Relaxed crystal structures

BaF2 (Fm-3m), relaxed in r2SCAN+rVV10:
{"group": "Fm-3m", "cell": {"a": 6.164}, "sites": [["Ba", "4a", 0, 0, 0], ["F", "8c", 0.25, 0.25, 0.25]]}

BaF6 (I41/amd), relaxed in r2SCAN+rVV10:
{"group": "I4_1/amd", "origin": 2, "cell": {"a": 9.09, "c": 5.703}, "sites": [["Ba", "4a", 0, 0.75, 0.125], ["F", "8d", 0, 0, 0.5], ["F", "16h", 0, 0.0386, 0.2084]]}

BaF2 (Pnma), relaxed in r2SCAN+rVV10:
{"group": "Pnma", "cell": {"a": 6.633, "b": 4.014, "c": 7.899}, "sites": [["Ba", "4c", 0.2494, 0.25, 0.1174], ["F", "4c", 0.8571, 0.25, 0.0683], ["F", "4c", 0.4678, 0.25, 0.8283]]}

PbF4 (I41/amd), relaxed in r2SCAN+rVV10:
{"group": "I4_1/amd", "origin": 2, "cell": {"a": 6.623, "c": 5.87}, "sites": [["Pb", "4a", 0, 0.75, 0.125], ["F", "16h", 0, 0.0587, 0.1987]]}

PbF4 (R-3c), relaxed in r2SCAN+rVV10:
{"group": "R-3c", "cell": {"a": 10.198, "c": 15.889}, "sites": [["Pb", "18d", 0.5, 0, 0], ["F", "18e", 0.3337, 0, 0.25], ["F", "18e", 0.8344, 0, 0.25], ["F", "36f", 0.3301, 0.492, 0.2655]]}

BaPbF6 (Cmme), relaxed in r2SCAN+rVV10:
{"group": "Cmme", "cell": {"a": 7.703, "b": 11.857, "c": 5.259}, "sites": [["Pb", "4a", 0.25, 0, 0], ["Ba", "4g", 0, 0.25, 0.4213], ["F", "8m", 0, 0.0564, 0.1905], ["F", "16o", 0.3062, 0.1337, 0.2466]]}

BaPbF6 (C2/m), relaxed in r2SCAN+rVV10:
{"group": "C2/m", "cell": {"a": 11.707, "b": 7.709, "c": 5.052, "beta": 89.95}, "sites": [["Ba", "4i", 0.2353, 0, 0.423], ["Pb", "4g", 0, 0.2517, 0], ["F", "4i", 0.0307, 0, 0.227], ["F", "4i", 0.4218, 0, 0.1529], ["F", "8j", 0.1065, 0.3043, 0.323], ["F", "8j", 0.1592, 0.1896, 0.832]]}

BaPbF6 (C2/m), relaxed in r2SCAN:
{"group": "C2/m", "cell": {"a": 11.628, "b": 7.794, "c": 5.272, "beta": 89.97}, "sites": [["Ba", "4i", 0.2398, 0, 0.4341], ["Pb", "4g", 0, 0.2515, 0], ["F", "4i", 0.041, 0, 0.2088], ["F", "4i", 0.4227, 0, 0.1504], ["F", "8j", 0.1102, 0.3032, 0.3046], ["F", "8j", 0.1536, 0.1933, 0.8103]]}

BaPb3F12 (Cm), relaxed in r2SCAN+rVV10:
{"group": "Cm", "cell": {"a": 11.456, "b": 7.705, "c": 5.041, "beta": 90.18}, "sites": [["Ba", "2a", 0.2353, 0, 0.423], ["Pb", "2a", 0.7625, 0, 0.5304], ["Pb", "4b", 0, 0.2518, -0.0043], ["F", "2a", 0.0288, 0, 0.2225], ["F", "2a", 0.9567, 0, 0.7703], ["F", "2a", 0.4224, 0, 0.1419], ["F", "2a", 0.5876, 0, 0.8443], ["F", "4b", 0.1066, 0.3069, 0.3292], ["F", "4b", 0.8919, 0.3068, 0.676], ["F", "4b", 0.1603, 0.1811, 0.8388], ["F", "4b", 0.8392, 0.1916, 0.1837]]}

BaPbF6 (C2/m), relaxed in r2SCAN+rVV10:
{"group": "C2/m", "cell": {"a": 22.724, "b": 7.855, "c": 5.294, "beta": 89.98}, "sites": [["Ba", "2c", 0, 0, 0.5], ["Ba", "2d", 0, 0.5, 0.5], ["Ba", "4i", 0.2441, 0, 0.4375], ["Pb", "8j", 0.125, 0.2504, 0.0071], ["F", "4i", 0.1407, 0, 0.2257], ["F", "4i", 0.0977, 0, 0.8107], ["F", "4i", 0.6691, 0, 0.8756], ["F", "4i", 0.5837, 0, 0.1382], ["F", "8j", 0.1792, 0.2994, 0.3179], ["F", "8j", 0.2028, 0.1855, 0.8232], ["F", "8j", 0.0775, 0.3016, 0.6815], ["F", "8j", 0.0445, 0.2087, 0.1868]]}

BaPbF6 (C2/m), relaxed in r2SCAN+rVV10:
{"group": "C2/m", "cell": {"a": 15.534, "b": 7.824, "c": 7.787, "beta": 86.18}, "sites": [["Ba", "4i", 0.1041, 0, 0.24], ["Ba", "4i", 0.641, 0, 0.2472], ["Pb", "8j", 0.127, 0.2541, 0.7506], ["F", "4i", 0.198, 0, 0.6904], ["F", "4i", 0.0567, 0, 0.8316], ["F", "4i", 0.6309, 0, 0.9031], ["F", "4i", 0.6221, 0, 0.5927], ["F", "8j", 0.2584, 0.302, 0.6965], ["F", "8j", 0.9944, 0.3031, 0.7997], ["F", "8j", 0.1627, 0.203, -0.0018], ["F", "8j", 0.0901, 0.1947, 0.5079]]}

BaPbF6 (P-1), relaxed in r2SCAN+rVV10:
{"group": "P-1", "cell": {"a": 7.688, "b": 8.008, "c": 8.664, "alpha": 62.77, "beta": 86.14, "gamma": 88.56}, "sites": [["Ba", "2i", 0.2261, 0.3452, 0.284], ["Ba", "2i", 0.2453, 0.8966, 0.2066], ["Pb", "2i", 0.2441, 0.8736, 0.7547], ["Pb", "2i", 0.2594, 0.3707, 0.7473], ["F", "2i", 0.0029, 0.369, 0.6867], ["F", "2i", 0.0082, 0.0498, 0.333], ["F", "2i", 0.1265, 0.6284, 0.7496], ["F", "2i", 0.135, 0.021, 0.891], ["F", "2i", 0.1701, 0.2807, 0.01], ["F", "2i", 0.2406, 0.6792, 0.0196], ["F", "2i", 0.3021, 0.1886, 0.6091], ["F", "2i", 0.3021, 0.5486, 0.4773], ["F", "2i", 0.3082, 0.9306, 0.5002], ["F", "2i", 0.4423, 0.1684, 0.8803], ["F", "2i", 0.4509, 0.5392, 0.7658], ["F", "2i", 0.4903, 0.1401, 0.2106]]}

BaPbF6 (P-1), relaxed in r2SCAN:
{"group": "P-1", "cell": {"a": 7.759, "b": 8.108, "c": 8.719, "alpha": 63.09, "beta": 87.08, "gamma": 88.64}, "sites": [["Ba", "2i", 0.2272, 0.3519, 0.2762], ["Ba", "2i", 0.2438, 0.8975, 0.2065], ["Pb", "2i", 0.2414, 0.8765, 0.7528], ["Pb", "2i", 0.2597, 0.373, 0.7444], ["F", "2i", 0.0008, 0.3674, 0.6961], ["F", "2i", 0.0145, 0.0625, 0.3256], ["F", "2i", 0.1324, 0.6277, 0.7492], ["F", "2i", 0.1344, 0.016, 0.8926], ["F", "2i", 0.1811, 0.2801, 0.0066], ["F", "2i", 0.2448, 0.6824, 0.0149], ["F", "2i", 0.2821, 0.1899, 0.6064], ["F", "2i", 0.2961, 0.5467, 0.4777], ["F", "2i", 0.3029, 0.9304, 0.5014], ["F", "2i", 0.4432, 0.1697, 0.8683], ["F", "2i", 0.4557, 0.5343, 0.7617], ["F", "2i", 0.4937, 0.1357, 0.2161]]}

BaPbF6 (P1), relaxed in r2SCAN+rVV10:
{"group": "P1", "cell": {"a": 5.278, "b": 8.171, "c": 11.692, "alpha": 72.36, "beta": 89.91, "gamma": 88.43}, "sites": [["Ba", "1a", 0, 0, 0], ["Ba", "1a", 0.0193, 0.512, 0.9633], ["Ba", "1a", 0.0549, 0.7547, 0.4576], ["Ba", "1a", 0.9738, 0.2255, 0.4945], ["Pb", "1a", 0.4638, 0.6259, 0.2218], ["Pb", "1a", 0.5311, 0.1551, 0.223], ["Pb", "1a", 0.5334, 0.881, 0.7332], ["Pb", "1a", 0.5626, 0.3891, 0.714], ["F", "1a", 0.1793, 0.505, 0.3435], ["F", "1a", 0.2108, 0.1031, 0.3273], ["F", "1a", 0.2109, 0.8301, 0.2326], ["F", "1a", 0.2234, 0.7321, 0.7915], ["F", "1a", 0.2381, 0.3639, 0.8147], ["F", "1a", 0.3161, 0.038, 0.8102], ["F", "1a", 0.3195, 0.7356, 0.0444], ["F", "1a", 0.3291, 0.9775, 0.5724], ["F", "1a", 0.3408, 0.1773, 0.0621], ["F", "1a", 0.3574, 0.4212, 0.1444], ["F", "1a", 0.4035, 0.3186, 0.5733], ["F", "1a", 0.4232, 0.6281, 0.6018], ["F", "1a", 0.6372, 0.6449, 0.3751], ["F", "1a", 0.6428, 0.3462, 0.314], ["F", "1a", 0.6612, 0.9288, 0.1782], ["F", "1a", 0.6821, 0.6025, 0.7842], ["F", "1a", 0.7213, 0.0169, 0.3804], ["F", "1a", 0.7431, 0.2834, 0.8813], ["F", "1a", 0.7448, 0.1338, 0.7121], ["F", "1a", 0.7546, 0.823, 0.89], ["F", "1a", 0.8059, 0.6353, 0.1329], ["F", "1a", 0.8301, 0.8905, 0.6154], ["F", "1a", 0.8526, 0.2408, 0.1241], ["F", "1a", 0.8899, 0.4588, 0.6084]]}
